Relaxed point defects in YMoN2 (Pnma)

Each is one defect in a periodic cell, named by the atoms that it adds and removes. Nearby atoms may have rearranged, and its site needn't be the most stable one. Unless it was free, the lattice is the bulk crystal's, which may come from another functional.

Br in place of one N atom (BrMo24N47Y24), relaxed in r2SCAN:
96
Lattice="-5.7046 -9.5689 0 0 -19.1378 0 11.4093 9.5689 10.5476" pbc="T T T"
N -1.288 -18.339 0.122
N -1.366 -15.137 0.07
N -1.399 -11.99 0.099
N -1.392 -8.77 0.07
N -1.399 -5.55 0.099
N -1.366 -2.403 0.07
Mo -2.497 -23.109 0.973
Mo -2.454 -19.97 1.013
Mo -2.454 -16.708 1.013
Mo -2.497 -13.568 0.973
Mo -2.506 -10.364 0.979
Mo -2.507 -7.177 0.979
Y 0.444 -15.137 1.546
Y 0.456 -8.77 1.548
Y 0.444 -2.403 1.545
Y 0.465 -18.339 1.563
Y 0.45 -11.959 1.567
Y 0.45 -5.581 1.567
N -0.935 -19.951 2.631
N -0.935 -16.727 2.632
N 1.916 -16.738 2.643
N -0.938 -13.551 2.636
N 1.908 -13.559 2.637
N -0.935 -10.36 2.63
N 1.913 -10.372 2.648
N -0.934 -7.18 2.63
N 1.913 -7.168 2.648
N -0.938 -3.989 2.636
N 1.908 -3.981 2.637
N 1.916 -0.802 2.643
Y 3.31 -15.142 3.704
Y 3.295 -11.975 3.728
Y 3.272 -8.77 3.699
Y 3.295 -5.565 3.728
Y 3.31 -2.398 3.704
Y 3.301 0.799 3.712
Mo 0.347 -19.954 4.268
Mo 0.347 -16.724 4.268
Mo 0.373 -13.559 4.304
Mo 0.383 -10.371 4.304
Mo 0.383 -7.169 4.304
Mo 0.373 -3.981 4.304
N 1.421 -18.339 5.197
N 1.488 -15.142 5.192
N 1.487 -11.965 5.204
N 1.49 -8.77 5.201
N 1.487 -5.575 5.204
N 1.488 -2.398 5.192
N 4.264 -16.74 5.31
N 4.187 -10.418 5.299
N 4.188 -7.122 5.3
N 4.264 -0.8 5.31
N 4.24 -13.551 5.35
N 4.24 -3.989 5.35
Mo 5.186 -8.771 6.06
Mo 5.359 -15.131 6.241
Mo 5.348 -11.955 6.236
Mo 5.348 -5.585 6.236
Mo 5.359 -2.409 6.241
Mo 5.361 0.799 6.248
Y 2.557 -20.042 6.728
Y 2.558 -16.636 6.728
Y 2.405 -13.539 6.829
Y 2.396 -10.371 6.822
Y 2.397 -7.169 6.822
Y 2.405 -4.001 6.829
N 3.818 -18.339 7.915
N 3.809 -15.137 7.908
N 6.653 -15.145 7.921
N 3.777 -11.98 7.916
N 6.637 -11.927 7.915
N 3.798 -8.77 7.893
N 3.777 -5.56 7.916
N 6.637 -5.613 7.915
N 3.81 -2.403 7.908
N 6.653 -2.395 7.92
N 6.656 0.799 7.914
Br 6.671 -8.77 7.958
Y 5.285 -16.741 9.003
Y 5.262 -13.572 8.993
Y 5.262 -3.968 8.993
Y 5.285 -0.799 9.003
Y 5.097 -10.492 9.103
Y 5.097 -7.048 9.104
Mo 8.196 -11.946 9.591
Mo 8.196 -5.594 9.591
Mo 8.16 -2.405 9.589
Mo 8.167 0.799 9.578
Mo 8.16 4.003 9.589
Mo 8.347 -8.77 9.736
N 7.07 -16.739 10.488
N 7.072 -13.53 10.481
N 7.112 -10.36 10.483
N 7.112 -7.18 10.483
N 7.072 -4.01 10.48
N 7.07 -0.801 10.488
